Relaxed point defects in Zn3InAlO6 (R3m)

Each is one defect in a periodic cell, named by the atoms that it adds and removes. Nearby atoms may have rearranged, and its site needn't be the most stable one. Unless it was free, the lattice is the bulk crystal's, which may come from another functional.

Zn in place of one O atom (Al9In9O53Zn28, charge +3, atomic moments summing to 0.7 μB), loosely relaxed in r2SCAN:
99
Lattice="-4.8729 -8.4402 0 4.8729 -8.4402 0 1.6243 -4.689 13.7613" pbc="T T T"
Zn -1.632 -14.005 0.003
Zn -0.035 -11.255 0
Zn 1.63 -8.427 0.007
Zn -0.033 -16.637 0.132
Zn 3.048 -11.332 0.136
Zn -2.766 -11.515 0.241
O -3.277 -9.489 0.58
O 0.006 -9.413 0.638
O 3.302 -9.397 0.605
O -1.596 -6.568 0.634
O 1.674 -6.533 0.642
O 0.099 -3.651 0.58
O -0.007 -14.841 0.69
O 1.497 -12.247 0.689
O 0.026 -16.836 2.442
O -3.088 -11.331 2.428
O 3.242 -11.28 2.443
O -1.615 -13.927 2.495
O -0.103 -11.312 2.492
Al -3.224 -9.373 2.486
Al -0.008 -9.38 2.509
Al 3.259 -9.371 2.506
O -1.631 -8.444 2.468
O 1.633 -8.432 2.473
Al -1.6 -6.561 2.517
Al 1.636 -6.536 2.516
O 0.017 -5.597 2.466
Al 0.026 -3.754 2.492
Al 0.024 -14.943 2.562
O 1.657 -14.071 2.556
Al 1.599 -12.22 2.561
Al -1.592 -12.194 2.949
O -3.254 -9.409 4.336
O 0.043 -3.708 4.344
O -0.016 -14.982 4.403
O 1.617 -12.16 4.4
O 0.01 -9.396 4.363
O 3.27 -9.379 4.353
O -1.575 -6.565 4.385
O 1.659 -6.543 4.374
O -1.616 -12.179 4.689
Zn 0.014 -16.88 5.035
Zn 1.664 -14.067 5.049
Zn 3.272 -11.247 5.049
Zn -1.619 -8.445 5.027
Zn 1.635 -8.438 5.026
Zn 0.029 -5.599 5.054
Zn -1.619 -14.134 5.191
Zn -3.306 -11.198 5.172
Zn 0.079 -11.198 5.184
O 0.033 -16.885 6.99
O 1.664 -14.065 7.008
O 3.284 -11.26 7.005
O -1.605 -8.444 6.987
O 1.647 -8.443 6.996
O 0.034 -5.621 7.021
O -1.593 -14.086 7.122
O -3.242 -11.24 7.093
O 0.042 -11.249 7.11
Zn 0.063 -15.023 7.642
Zn 3.277 -15.014 7.628
Zn 3.28 -9.38 7.615
Zn 1.652 -17.795 7.673
Zn -1.607 -12.182 7.658
Zn 1.675 -12.202 7.674
Zn 4.887 -12.195 7.676
Zn 0.013 -9.357 7.651
Zn 1.634 -6.581 7.661
O 1.679 -17.827 9.626
O 0.075 -15.047 9.614
O 3.305 -15.043 9.62
O -1.6 -12.185 9.631
O 1.683 -12.209 9.63
O 4.942 -12.198 9.648
O 0.025 -9.371 9.62
O 3.326 -9.395 9.597
O 1.679 -6.591 9.639
In -1.527 -14.067 10.602
In 1.689 -8.503 10.616
In 1.68 -19.701 10.717
In 0.061 -16.901 10.689
In 3.301 -16.895 10.718
In 1.684 -14.078 10.725
In 4.901 -14.072 10.666
In 0.057 -11.269 10.708
In 3.299 -11.271 10.728
O 1.675 -15.972 11.838
O 0.037 -13.156 11.795
O 3.311 -13.15 11.825
O -1.573 -10.325 11.813
O 1.68 -10.311 11.803
O 4.937 -10.312 11.838
O 0.165 -7.474 11.921
O 3.295 -7.512 11.916
O 1.696 -4.826 11.92
Zn 1.824 -6.659 12.941
Zn 0.003 -13.136 13.734
Zn -1.567 -10.335 13.742
Zn 1.647 -10.296 13.746

Zn in place of one Al atom (Al8In9O54Zn28, charge -1), loosely relaxed in r2SCAN:
99
Lattice="-4.8729 -8.4402 0 4.8729 -8.4402 0 1.6243 -4.689 13.7613" pbc="T T T"
Zn 0.016 -11.243 0.035
Zn 3.249 -5.642 0.029
Zn 1.613 -2.805 0.031
O -1.623 -12.191 0.494
O 0.025 -15.018 0.625
O 1.646 -12.213 0.627
O 3.25 -9.378 0.639
O -3.245 -9.348 0.624
O -0.008 -9.347 0.628
O -1.626 -6.564 0.641
O 1.598 -6.574 0.628
O -0.02 -3.771 0.626
O -0.004 -16.881 2.522
Al 0 -15.021 2.516
O -1.626 -14.243 2.523
O 1.627 -14.073 2.525
Zn -1.623 -12.187 2.515
Al 1.641 -12.189 2.518
O 3.248 -11.253 2.523
O -3.406 -11.163 2.52
O 0.157 -11.163 2.525
Al -3.263 -9.367 2.515
Al 0.015 -9.365 2.518
Al 3.251 -9.38 2.518
O -1.626 -8.438 2.523
O 1.629 -8.442 2.523
Al -1.624 -6.566 2.519
Al 1.623 -6.582 2.518
O -0.004 -5.632 2.525
Al -0.015 -3.748 2.517
O 0.025 -15.019 4.415
O 1.648 -12.212 4.417
O -3.243 -9.351 4.413
O 3.252 -9.383 4.402
O 0 -9.347 4.416
O -1.624 -6.568 4.404
O 1.605 -6.579 4.416
O -0.019 -3.772 4.415
O -1.621 -12.19 4.547
Zn 0.003 -16.886 5.047
Zn -1.621 -14.082 5.006
Zn 1.63 -14.076 5.049
Zn 3.254 -11.259 5.046
Zn -3.26 -11.247 5.001
Zn 0.018 -11.244 5.001
Zn -1.622 -8.441 5.05
Zn 1.634 -8.447 5.048
Zn 0.001 -5.637 5.044
O -0.004 -16.879 7.019
O -1.623 -14.078 7.009
O 1.624 -14.069 7.025
O -3.265 -11.239 7.004
O 0.014 -11.241 7.005
O 3.248 -11.247 7.021
O -1.627 -8.436 7.025
O 1.632 -8.442 7.022
O -0.003 -5.629 7.02
Zn 1.618 -17.817 7.643
Zn -0.006 -15.004 7.643
Zn 3.247 -15.004 7.641
Zn -1.627 -12.183 7.581
Zn 1.62 -12.188 7.631
Zn 4.875 -12.189 7.629
Zn 0 -9.377 7.63
Zn 1.628 -6.561 7.631
Zn 3.253 -9.376 7.657
O 1.614 -17.808 9.605
O 0 -15.015 9.606
O 3.248 -15.005 9.598
O -1.629 -12.19 9.566
O 1.627 -12.195 9.594
O 4.869 -12.192 9.591
O -0.003 -9.368 9.592
O 3.256 -9.372 9.618
O 1.619 -6.566 9.593
In 1.628 -19.69 10.682
In 3.246 -16.88 10.701
In -1.624 -14.059 10.681
In 1.625 -14.071 10.7
In 4.87 -14.065 10.69
In 3.25 -11.258 10.701
In -0.005 -11.25 10.67
In 1.618 -8.439 10.701
In 0.009 -16.877 10.754
O 1.648 -15.929 11.811
O -0.001 -13.117 11.782
O 3.253 -13.132 11.798
O -1.617 -10.323 11.785
O 1.618 -10.321 11.788
O 4.877 -10.34 11.803
O 0 -7.496 11.797
O 3.231 -7.485 11.802
O 1.625 -4.687 11.785
Zn -0.002 -13.119 13.743
Zn -1.621 -10.322 13.745
Zn 1.618 -10.322 13.747
Zn 1.623 -4.69 13.746
Zn 3.249 -13.13 13.757
Zn 0 -7.503 13.757

Zn in place of one In atom (Al9In8O54Zn28, charge -1), loosely relaxed in r2SCAN:
99
Lattice="-4.8729 -8.4402 0 4.8729 -8.4402 0 1.6243 -4.689 13.7613" pbc="T T T"
O -0.004 -15.006 0.645
O 1.622 -12.187 0.647
O -3.251 -9.384 0.643
O 0.002 -9.383 0.645
O 3.247 -9.38 0.637
O -1.624 -6.566 0.649
O 1.627 -6.566 0.646
O 0.003 -3.748 0.644
O -1.623 -12.192 0.661
O -0.002 -16.884 2.517
Al -0.003 -15.007 2.509
O -1.625 -14.071 2.532
O 1.624 -14.069 2.52
Al -1.623 -12.195 2.516
Al 1.624 -12.192 2.512
O -3.249 -11.257 2.53
O 0.002 -11.256 2.534
O 3.248 -11.257 2.519
Al -3.249 -9.385 2.507
Al 0.002 -9.384 2.511
Al 3.248 -9.381 2.505
O -1.624 -8.445 2.519
O 1.624 -8.444 2.519
Al -1.624 -6.568 2.514
Al 1.629 -6.568 2.51
O 0.001 -5.629 2.524
Al 0.003 -3.751 2.509
O 0.005 -15.009 4.386
O -1.621 -12.195 4.397
O 1.63 -12.198 4.393
O -3.245 -9.381 4.385
O 0.004 -9.381 4.392
O 3.25 -9.383 4.382
O -1.624 -6.571 4.39
O 1.628 -6.571 4.391
O 0.001 -3.754 4.39
Zn 0.004 -16.887 5.032
Zn -1.616 -14.075 5.04
Zn 1.626 -14.075 5.043
Zn -3.243 -11.256 5.038
Zn 0.007 -11.26 5.04
Zn 3.253 -11.257 5.04
Zn -1.621 -8.45 5.042
Zn 1.632 -8.449 5.041
Zn 0.005 -5.633 5.029
O -0.003 -16.877 6.982
O -1.619 -14.064 7.002
O 1.617 -14.065 7.003
O 0.001 -11.251 7.005
O -3.248 -11.247 7
O 3.246 -11.248 7.001
O -1.628 -8.441 7.002
O 1.626 -8.441 7.001
O 0 -5.625 6.991
Zn 3.244 -15.003 7.636
Zn 4.872 -12.186 7.636
Zn 1.626 -6.563 7.637
Zn 1.607 -17.807 7.68
Zn -0.004 -15.02 7.686
Zn -1.628 -12.189 7.651
Zn 1.626 -12.19 7.654
Zn -0.001 -9.373 7.653
Zn 3.26 -9.369 7.681
O 1.603 -17.802 9.606
O -0.001 -15.025 9.612
O 3.254 -14.995 9.583
O -1.633 -12.189 9.602
O 1.624 -12.191 9.606
O 4.869 -12.197 9.584
O -0.006 -9.368 9.604
O 3.261 -9.365 9.606
O 1.613 -6.555 9.585
In 1.601 -19.653 10.693
Zn 0.001 -16.882 10.699
In 3.205 -16.873 10.694
In -1.605 -14.099 10.693
In 1.606 -14.102 10.697
In 4.87 -14.063 10.689
In -0.005 -11.247 10.697
In 3.27 -11.211 10.693
In 1.665 -8.436 10.691
O 1.611 -15.948 11.796
O 0.001 -13.114 11.809
O 3.246 -13.119 11.79
O -1.618 -10.314 11.811
O 1.615 -10.316 11.809
O 4.873 -10.295 11.796
O 0.003 -7.503 11.79
O 3.268 -7.511 11.79
O 1.629 -4.683 11.789
Zn 0 -18.743 13.717
Zn -1.61 -15.952 13.711
Zn 1.613 -15.951 13.716
Zn 3.245 -13.129 13.734
Zn -0.001 -7.507 13.734
Zn 1.626 -4.689 13.734
Zn 3.246 -18.753 13.753
Zn 0.001 -13.135 13.752
Zn 1.627 -10.315 13.751

Al in place of one O atom (Al10In9O53Zn27, charge +1), loosely relaxed in r2SCAN:
99
Lattice="-4.8729 -8.4402 0 4.8729 -8.4402 0 1.6243 -4.689 13.7613" pbc="T T T"
Zn 3.128 -5.551 0.146
Zn 0.033 -0.193 0.139
Zn -3.065 -5.548 0.159
O 0.028 -15.027 0.45
O 0.011 -9.394 0.632
O 0.023 -3.765 0.643
O -1.623 -12.122 0.669
O 1.643 -12.117 0.676
O -3.158 -9.429 0.688
O 3.212 -9.425 0.672
O -1.526 -6.627 0.679
O 1.579 -6.612 0.667
O -1.59 -14.076 2.441
O 1.635 -14.085 2.43
O 0.031 -16.881 2.469
Al 0.023 -15.01 2.463
Al -1.618 -12.175 2.535
Al 1.632 -12.182 2.529
O 0.003 -11.268 2.545
Al -3.205 -9.418 2.548
Al 0.02 -9.405 2.508
Al 3.242 -9.402 2.518
O 1.626 -8.459 2.528
Al -1.582 -6.589 2.52
Al 1.632 -6.59 2.521
Al 0.033 -3.756 2.535
O -3.244 -11.27 2.568
O 3.284 -11.283 2.571
O -1.599 -8.469 2.576
O 0.027 -5.615 2.575
O 0.018 -14.99 4.335
O -1.634 -12.209 4.42
O 1.616 -12.225 4.386
O -3.239 -9.413 4.45
O 0.041 -9.418 4.399
O 3.267 -9.368 4.365
O -1.635 -6.554 4.37
O 1.691 -6.572 4.381
O 0.048 -3.741 4.472
Zn -0.005 -16.858 4.963
Zn 1.629 -14.082 5.037
Zn 3.24 -11.248 4.961
Zn -1.565 -8.438 4.959
Zn 1.642 -8.45 5.019
Zn 0.032 -5.666 4.959
Zn -1.582 -14.072 5.065
Zn -3.207 -11.278 5.132
Zn 0.001 -11.283 5.061
O -0.052 -16.847 6.92
O 3.193 -11.224 6.926
O -1.541 -8.419 6.922
O 0.026 -5.706 6.923
O -1.594 -14.06 7.018
O 1.655 -14.09 6.992
O -0.018 -11.306 7.026
O 1.634 -8.458 6.977
Zn 1.643 -17.58 7.417
Zn 4.682 -12.32 7.413
O -3.251 -11.248 7.362
Zn 0.024 -15.009 7.632
Zn 3.277 -15.018 7.63
Zn 1.633 -12.214 7.623
Zn 0.029 -9.414 7.595
Zn 3.246 -9.376 7.62
Zn 1.658 -6.592 7.593
Zn -1.328 -12.386 8.045
Al -3.378 -11.161 9.207
O 1.584 -17.804 9.407
O 4.864 -12.154 9.408
O -0.011 -9.393 9.547
O 1.616 -6.565 9.541
O 0.055 -15.05 9.574
O 3.275 -15.014 9.578
O 1.679 -12.21 9.575
O 3.262 -9.388 9.566
In -1.617 -14.023 10.562
In -0.007 -11.267 10.612
In -0.012 -16.89 10.693
In 3.271 -16.91 10.668
In 1.644 -14.081 10.678
In 4.914 -14.067 10.67
In 3.26 -11.238 10.689
In 1.623 -8.436 10.685
O 3.256 -7.471 11.74
In 1.702 -19.721 11.77
O 1.65 -15.992 11.766
O -0.007 -13.118 11.755
O 3.303 -13.123 11.764
O 1.625 -10.326 11.753
O 0.006 -7.499 11.771
O 4.691 -10.21 11.949
O 1.66 -4.981 11.945
O -1.327 -10.184 11.968
Zn 1.634 -15.947 13.728
Zn 0.025 -13.153 13.715
Zn 3.252 -13.152 13.731
Zn 1.643 -10.319 13.692
Zn 0.032 -7.521 13.707
Zn 3.255 -7.507 13.68

Al in place of one O atom (Al10In9O53Zn27, charge +3), loosely relaxed in r2SCAN:
99
Lattice="-4.8729 -8.4402 0 4.8729 -8.4402 0 1.6243 -4.689 13.7613" pbc="T T T"
Zn -3.062 -5.543 0.173
Zn 3.095 -5.531 0.185
Zn 0.024 -0.202 0.172
O 0.013 -15.015 0.412
O 0.01 -9.39 0.611
O 0.02 -3.765 0.644
O -1.615 -12.118 0.664
O 1.638 -12.126 0.653
O -3.167 -9.423 0.667
O 3.208 -9.422 0.654
O -1.54 -6.617 0.658
O 1.578 -6.611 0.658
O -1.59 -14.076 2.441
O 1.621 -14.088 2.427
O 0.023 -16.867 2.451
Al 0.016 -15.008 2.504
Al -1.611 -12.167 2.539
Al 1.632 -12.178 2.524
O 0.008 -11.256 2.538
Al -3.207 -9.4 2.544
Al 0.017 -9.393 2.505
Al 3.235 -9.397 2.521
O 1.624 -8.458 2.523
Al -1.588 -6.59 2.524
Al 1.622 -6.594 2.527
Al 0.019 -3.76 2.537
O -3.246 -11.262 2.564
O 3.275 -11.273 2.552
O -1.602 -8.462 2.55
O 0.018 -5.623 2.558
O 0.014 -14.998 4.362
O -1.624 -12.206 4.422
O 1.628 -12.226 4.384
O -3.244 -9.386 4.441
O 0.031 -9.397 4.399
O 3.272 -9.369 4.377
O -1.633 -6.561 4.38
O 1.678 -6.574 4.386
O 0.028 -3.755 4.463
Zn -0.008 -16.864 4.995
Zn -1.598 -14.076 5.039
Zn 1.633 -14.08 5.032
Zn -3.227 -11.263 5.033
Zn 0.019 -11.263 5.014
Zn 3.24 -11.248 4.974
Zn -1.571 -8.437 4.984
Zn 1.641 -8.45 5.021
Zn 0.028 -5.671 4.974
O -0.039 -16.855 6.976
O -1.597 -14.071 7.016
O 1.649 -14.085 6.998
O 0.02 -11.272 7.001
O 3.211 -11.227 6.966
O -1.561 -8.432 6.972
O 1.636 -8.446 6.995
O 0.03 -5.691 6.965
O -3.267 -11.24 7.247
Zn 1.634 -17.6 7.447
Zn 4.689 -12.312 7.43
Zn 0.028 -15.002 7.62
Zn 3.27 -15.013 7.614
Zn 1.64 -12.216 7.607
Zn 0.035 -9.393 7.607
Zn 3.236 -9.372 7.621
Zn 1.654 -6.59 7.612
Zn -1.385 -12.322 7.773
Al -3.225 -11.269 9.04
O 1.649 -18.014 9.546
O 5.051 -12.12 9.54
O 0.024 -15.019 9.578
O 3.265 -15.014 9.573
O 1.647 -12.207 9.571
O -0.004 -9.401 9.577
O 3.284 -9.399 9.583
O 1.643 -6.547 9.579
In 0.018 -11.257 10.644
In 0.008 -16.895 10.666
In 3.273 -16.892 10.66
In -1.611 -14.085 10.654
In 1.645 -14.08 10.674
In 4.894 -14.08 10.663
In 3.266 -11.255 10.663
In 1.641 -8.449 10.692
O 1.642 -16.004 11.743
O -0.035 -13.107 11.733
O 3.307 -13.114 11.746
O 1.629 -10.336 11.764
O 0.015 -7.51 11.77
O 3.267 -7.498 11.77
In 1.623 -19.692 11.939
O -1.474 -10.26 11.893
O 4.741 -10.237 11.912
O 1.653 -4.846 11.893
Zn 1.635 -15.939 13.729
Zn 0.027 -13.15 13.731
Zn 3.249 -13.148 13.734
Zn 1.644 -10.314 13.72
Zn 0.033 -7.521 13.726
Zn 3.249 -7.513 13.726

Al in place of one O atom (Al10In9O53Zn27, charge +5), loosely relaxed in r2SCAN:
99
Lattice="-4.8729 -8.4402 0 4.8729 -8.4402 0 1.6243 -4.689 13.7613" pbc="T T T"
Zn -1.585 -8.469 0.005
Zn 1.642 -8.483 0.032
Zn 0.05 -5.616 0.047
Zn 1.63 -2.867 0.022
Zn -1.618 -2.836 0.012
Zn -3.128 -5.583 0.119
Zn 3.169 -5.549 0.203
Zn 0.043 -0.166 0.2
O 0.02 -15.035 0.425
O 1.63 -12.165 0.65
O 0.015 -9.408 0.616
O -1.55 -6.6 0.618
O -1.612 -12.125 0.694
O -3.156 -9.457 0.661
O 3.239 -9.436 0.673
O 1.613 -6.611 0.663
O 0.007 -3.753 0.673
O 1.626 -14.099 2.42
O 0.037 -16.871 2.461
Al 0.03 -15.009 2.494
O -1.58 -14.069 2.474
Al 1.615 -12.212 2.518
Al -3.2 -9.378 2.524
Al 0.027 -9.401 2.503
Al 3.25 -9.391 2.529
O -1.59 -8.457 2.527
O 1.635 -8.469 2.516
Al -1.608 -6.589 2.5
Al 1.646 -6.605 2.521
Al -0.007 -3.776 2.543
Al -1.597 -12.186 2.556
O -3.261 -11.277 2.626
O 0.002 -11.267 2.56
O 3.264 -11.286 2.597
O 0.02 -5.628 2.572
O 0.027 -14.986 4.365
O 1.591 -12.258 4.385
O 0.046 -9.393 4.399
O -3.227 -9.331 4.427
O 3.288 -9.34 4.392
O -1.662 -6.565 4.362
O 1.7 -6.597 4.378
O -1.627 -12.208 4.506
O -0.012 -3.783 4.573
Zn -3.253 -11.201 4.816
Zn 3.133 -11.207 4.907
Zn 0.025 -5.793 4.914
Zn 0.013 -16.829 4.994
Zn -1.584 -14.127 5.037
Zn 0.047 -11.245 5.014
Zn -1.546 -8.425 4.965
Zn 1.641 -8.45 5.033
Zn 1.632 -14.091 5.071
Zn 4.718 -12.321 6.789
O 3.168 -11.243 6.933
O 0.061 -5.726 6.931
O 0 -16.787 6.982
O 1.637 -14.059 7.046
O -0.058 -11.251 7.046
O -1.458 -8.37 6.952
O 1.66 -8.426 7.025
O -1.655 -13.989 7.054
Zn -1.751 -12.096 7.2
O -3.485 -11.131 7.344
Zn 1.732 -17.415 7.409
Zn 3.253 -9.355 7.486
Zn 3.289 -14.945 7.628
Zn 0.068 -9.38 7.635
Zn -0.022 -14.915 7.65
Zn 1.589 -12.189 7.656
Zn 1.652 -6.574 7.661
Al 5.465 -10.718 8.9
O 3.908 -9.837 9.323
O 1.685 -17.901 9.498
O 0 -15.026 9.62
O 3.31 -15.02 9.582
O 1.666 -12.181 9.634
O 0.068 -9.449 9.617
O 1.705 -6.612 9.636
O 5.282 -12.113 9.914
In 3.274 -16.923 10.639
In 0.076 -16.904 10.722
In 1.675 -14.094 10.662
In 4.922 -14.117 10.7
In -1.574 -14.236 10.814
In 3.299 -11.315 10.814
In 0.143 -11.232 10.795
In 1.574 -8.434 10.783
In 1.569 -19.807 11.738
O -0.044 -13.11 11.728
O 1.68 -15.986 11.758
O 3.315 -13.176 11.798
O -1.523 -10.366 11.792
O 1.734 -10.277 11.812
O 3.277 -7.674 11.788
O -0.029 -7.54 11.811
O 1.738 -4.952 11.943
O 4.777 -10.216 11.97
Zn 1.639 -15.953 13.744

Al in place of one O atom (Al10In9O53Zn27, charge -1, atomic moments summing to 1.2 μB), loosely relaxed in r2SCAN:
99
Lattice="-4.8729 -8.4402 0 4.8729 -8.4402 0 1.6243 -4.689 13.7613" pbc="T T T"
Zn -1.626 -14.049 0.012
Zn -3.233 -11.266 0.009
Zn 0.008 -5.626 0.024
Zn 1.63 -14.045 0.08
Zn -1.601 -8.45 0.075
Zn 4.854 -8.455 0.081
O -0.021 -14.991 0.668
O -1.617 -12.188 0.702
O 1.613 -12.153 0.684
O -3.244 -9.407 0.67
O 0.025 -9.412 0.682
O 3.224 -9.397 0.671
O -1.612 -6.56 0.66
O 1.642 -6.567 0.654
O 0.012 -3.74 0.655
O -0.015 -16.892 2.488
Al 0.021 -15.02 2.51
O 1.635 -14.072 2.488
Al 1.65 -12.198 2.52
O 3.255 -11.246 2.513
Al -3.248 -9.356 2.512
Al 0.007 -9.356 2.519
Al 3.241 -9.386 2.528
O -1.623 -8.43 2.49
O 1.634 -8.445 2.511
Al -1.619 -6.563 2.53
Al 1.601 -6.583 2.505
O -0.006 -5.632 2.488
Al -0.023 -3.767 2.507
O -1.628 -14.067 2.58
Al -1.622 -12.193 2.565
O -3.247 -11.261 2.585
O -0.006 -11.259 2.602
O 0.078 -15.051 4.351
O 1.696 -12.243 4.363
O 3.251 -9.381 4.404
O -3.246 -9.297 4.354
O -0.007 -9.298 4.363
O -1.62 -6.567 4.391
O 1.553 -6.603 4.354
O -0.06 -3.802 4.357
O -1.623 -12.2 4.496
Zn -1.619 -14.227 4.868
Zn -3.371 -11.182 4.874
Zn 0.133 -11.183 4.882
Zn -0.003 -16.888 5.099
Zn 1.641 -14.083 5.08
Zn 3.257 -11.26 5.093
Zn -1.627 -8.425 5.083
Zn 1.625 -8.443 5.091
Zn -0.006 -5.637 5.082
Zn -1.633 -12.213 6.74
O -1.628 -14.277 6.784
O -3.422 -11.161 6.79
O 0.167 -11.161 6.798
O 0.012 -16.88 7.041
O 1.625 -14.069 7.026
O 3.252 -11.262 7.037
O -1.622 -8.44 7.029
O 1.622 -8.443 7.035
O -0.001 -5.633 7.03
Zn 1.635 -17.859 7.669
Zn -0.028 -14.985 7.667
Zn 3.245 -15.006 7.672
Zn 1.595 -12.18 7.668
Zn 4.902 -12.185 7.671
Zn -0.003 -9.415 7.668
Zn 3.251 -9.38 7.653
Zn 1.647 -6.554 7.667
Al -1.608 -12.162 9.022
O 1.621 -17.796 9.618
O 0.008 -15.01 9.615
O 3.245 -14.997 9.621
O 1.659 -12.192 9.618
O 4.847 -12.191 9.624
O 3.244 -9.374 9.617
O 0.013 -9.326 9.618
O 1.599 -6.584 9.621
In 0.006 -16.87 10.679
In 3.247 -16.871 10.705
In 1.621 -14.06 10.705
In 4.868 -14.06 10.713
In 3.25 -11.253 10.7
In 1.623 -8.432 10.705
In -1.634 -14.059 10.838
In 0.004 -11.238 10.842
In 1.626 -19.693 10.854
O 1.618 -15.938 11.825
O 3.243 -13.121 11.831
O 1.645 -10.299 11.843
O 4.859 -10.292 11.838
O 0.002 -7.5 11.83
O 3.258 -7.516 11.835
O 0.076 -13.17 11.924
O -1.624 -10.206 11.933
O 1.54 -4.736 11.934
Zn 1.623 -15.948 13.746
Zn 4.87 -15.937 13.759
Zn 3.254 -13.146 13.76

Al in place of one O atom (Al10In9O53Zn27, charge +2, atomic moments summing to 0.7 μB), loosely relaxed in r2SCAN:
99
Lattice="-4.8729 -8.4402 0 4.8729 -8.4402 0 1.6243 -4.689 13.7613" pbc="T T T"
Zn -3.061 -5.541 0.163
Zn 3.117 -5.545 0.158
Zn 0.026 -0.206 0.161
O 0.025 -15.026 0.42
O 0.007 -9.39 0.617
O 0.02 -3.764 0.644
O -1.616 -12.125 0.662
O 1.639 -12.118 0.663
O -3.161 -9.427 0.677
O 3.204 -9.425 0.664
O -1.533 -6.621 0.667
O 1.582 -6.611 0.66
O -1.587 -14.077 2.437
O 1.628 -14.086 2.425
O 0.028 -16.876 2.456
Al 0.021 -15.01 2.479
Al -1.615 -12.172 2.535
Al 1.632 -12.178 2.524
O 0.005 -11.26 2.537
Al -3.205 -9.412 2.547
Al 0.017 -9.397 2.503
Al 3.238 -9.4 2.52
O 1.624 -8.457 2.524
Al -1.584 -6.589 2.521
Al 1.629 -6.59 2.523
Al 0.028 -3.757 2.539
O -3.243 -11.268 2.562
O 3.28 -11.278 2.562
O -1.602 -8.464 2.56
O 0.024 -5.618 2.566
O 0.016 -14.996 4.345
O -1.633 -12.205 4.418
O 1.62 -12.223 4.383
O -3.241 -9.403 4.446
O 0.035 -9.405 4.397
O 3.272 -9.365 4.372
O -1.634 -6.555 4.375
O 1.688 -6.568 4.383
O 0.04 -3.744 4.468
Zn -0.001 -16.862 4.986
Zn 1.63 -14.079 5.034
Zn 0.006 -11.272 5.033
Zn 3.24 -11.247 4.968
Zn -1.57 -8.437 4.972
Zn 1.641 -8.446 5.017
Zn 0.031 -5.665 4.966
Zn -1.586 -14.07 5.055
Zn -3.216 -11.271 5.109
O 3.202 -11.225 6.946
O -1.551 -8.424 6.947
O 0.028 -5.695 6.944
O -0.042 -16.849 6.954
O -1.595 -14.061 7.019
O 1.651 -14.086 6.995
O 0 -11.292 7.009
O 1.637 -8.449 6.983
O -3.26 -11.24 7.315
Zn 4.685 -12.313 7.432
Zn 1.641 -17.581 7.452
Zn 0.025 -15.002 7.627
Zn 3.274 -15.014 7.621
Zn 1.636 -12.213 7.615
Zn 0.035 -9.406 7.594
Zn 3.241 -9.373 7.619
Zn 1.656 -6.589 7.602
Zn -1.355 -12.352 7.925
Al -3.284 -11.23 9.146
O 1.618 -17.907 9.475
O 4.949 -12.142 9.467
O 0.029 -15.033 9.579
O 3.262 -15.014 9.577
O 1.658 -12.207 9.574
O -0.01 -9.394 9.555
O 3.279 -9.395 9.574
O 1.628 -6.557 9.561
In -1.625 -14.065 10.62
In 0.008 -11.249 10.628
In -0.005 -16.898 10.682
In 3.275 -16.899 10.664
In 1.637 -14.076 10.675
In 4.898 -14.077 10.665
In 3.26 -11.243 10.675
In 1.633 -8.453 10.681
O 1.643 -15.995 11.748
O -0.036 -13.107 11.735
O 3.299 -13.118 11.75
O 1.63 -10.332 11.761
O 0.013 -7.507 11.766
O 3.259 -7.494 11.757
In 1.682 -19.723 11.861
O -1.407 -10.214 11.933
O 4.747 -10.244 11.924
O 1.643 -4.925 11.93
Zn 1.634 -15.942 13.723
Zn 0.022 -13.149 13.716
Zn 3.248 -13.149 13.728
Zn 1.645 -10.315 13.708
Zn 0.032 -7.52 13.713
Zn 3.253 -7.513 13.707
